Relaxed crystal structures

NaBiTc2O6 (Pmn21), relaxed in r2SCAN+rVV10:
{"group": "Pmn2_1", "cell": {"a": 7.766, "b": 5.549, "c": 5.412}, "sites": [["Bi", "2a", 0, 0.7962, 0.98], ["Na", "2a", 0, 0.2943, 0.4988], ["Tc", "4b", 0.7482, 0.7478, 0.4881], ["O", "2a", 0, 0.2293, 0.0744], ["O", "2a", 0, 0.7223, 0.3929], ["O", "4b", 0.7927, 0.0445, 0.6906], ["O", "4b", 0.797, 0.548, 0.7892]]}

KBiTc2O6 (Pmn21), relaxed in r2SCAN+rVV10:
{"group": "Pmn2_1", "cell": {"a": 7.902, "b": 5.578, "c": 5.599}, "sites": [["Bi", "2a", 0, 0.8061, 0.995], ["K", "2a", 0, 0.2466, 0.5109], ["Tc", "4b", 0.7526, 0.7376, 0.5092], ["O", "2a", 0, 0.2049, 0.0595], ["O", "2a", 0, 0.7511, 0.4401], ["O", "4b", 0.7869, -0.0263, 0.7875], ["O", "4b", 0.7756, 0.4906, 0.7509]]}

BiRu3O9 (P3c1), relaxed in r2SCAN+rVV10:
{"group": "P3c1", "cell": {"a": 5.313, "c": 13.007}, "sites": [["Bi", "2a", 0, 0, 0.275], ["Ru", "2a", 0, 0, 0.0179], ["Ru", "2b", "1/3", "2/3", 0.1716], ["Ru", "2c", "2/3", "1/3", 0.3541], ["O", "6d", 0.4221, -0.0002, 0.2627], ["O", "6d", 0.078, 0.3242, 0.6007], ["O", "6d", 0.7564, 0.6835, 0.923]]}

KBiRe2O6 (Pmn21), relaxed in r2SCAN+rVV10:
{"group": "Pmn2_1", "cell": {"a": 8.064, "b": 5.587, "c": 5.577}, "sites": [["Bi", "2a", 0, 0.8015, 0.995], ["K", "2a", 0, 0.254, 0.54], ["Re", "4b", 0.7488, 0.7379, 0.5458], ["O", "2a", 0, 0.2042, 0.0408], ["O", "2a", 0, 0.7437, 0.594], ["O", "4b", 0.7614, -0.0402, 0.8399], ["O", "4b", 0.743, 0.4715, 0.7696]]}

Bi2TcO5 (P4/ncc), relaxed in r2SCAN+rVV10:
{"group": "P4/ncc", "origin": 2, "cell": {"a": 7.906, "c": 7.405}, "sites": [["Bi", "8f", 0.0681, -0.0681, 0.25], ["Tc", "4c", 0.25, 0.25, 0.0665], ["O", "4c", 0.25, 0.25, 0.3184], ["O", "16g", 0.009, 0.1579, 0.0771]]}
